Relaxed crystal structures

CsCu3Se2 (P-3m1), relaxed in r2SCAN+rVV10:
{"group": "P-3m1", "cell": {"a": 5.277, "c": 7.101}, "sites": [["Cs", "1a", 0, 0, 0], ["Cu", "3f", 0.5, 0, 0.5], ["Se", "2d", "1/3", "2/3", 0.2602]]}

NaCu3S2 (C2/m), relaxed in r2SCAN+rVV10:
{"group": "C2/m", "cell": {"a": 14.386, "b": 3.802, "c": 7.983, "beta": 118.79}, "sites": [["Na", "4i", 0.1359, 0.5, 0.0476], ["Cu", "4i", 0.1002, 0, 0.6485], ["Cu", "4i", 0.0599, 0.5, 0.4054], ["Cu", "4i", 0.1846, 0, 0.4102], ["S", "4i", 0.2061, 0.5, 0.7109], ["S", "4i", 0.0054, 0, 0.2153]]}

KAg3S2 (C2/m), relaxed in r2SCAN+rVV10:
{"group": "C2/m", "cell": {"a": 15.877, "b": 4.239, "c": 8.577, "beta": 115.94}, "sites": [["K", "4i", 0.1339, 0.5, 0.0418], ["Ag", "4i", 0.0996, 0, 0.6565], ["Ag", "4i", 0.0589, 0.5, 0.4032], ["Ag", "4i", 0.1877, 0, 0.4118], ["S", "4i", 0.2025, 0.5, 0.7189], ["S", "4i", 0.0145, 0, 0.2131]]}

LiCu3S2 (C2/m), relaxed in r2SCAN+rVV10:
{"group": "C2/m", "cell": {"a": 14.216, "b": 3.78, "c": 7.361, "beta": 111.73}, "sites": [["Li", "4i", 0.1639, 0.5, 0.0309], ["Cu", "4i", 0.0268, 0, 0.3353], ["Cu", "4i", 0.0976, 0.5, 0.6105], ["Cu", "4i", 0.2151, 0, 0.5745], ["S", "4i", 0.1153, 0.5, 0.3114], ["S", "4i", 0.1437, 0, 0.8148]]}
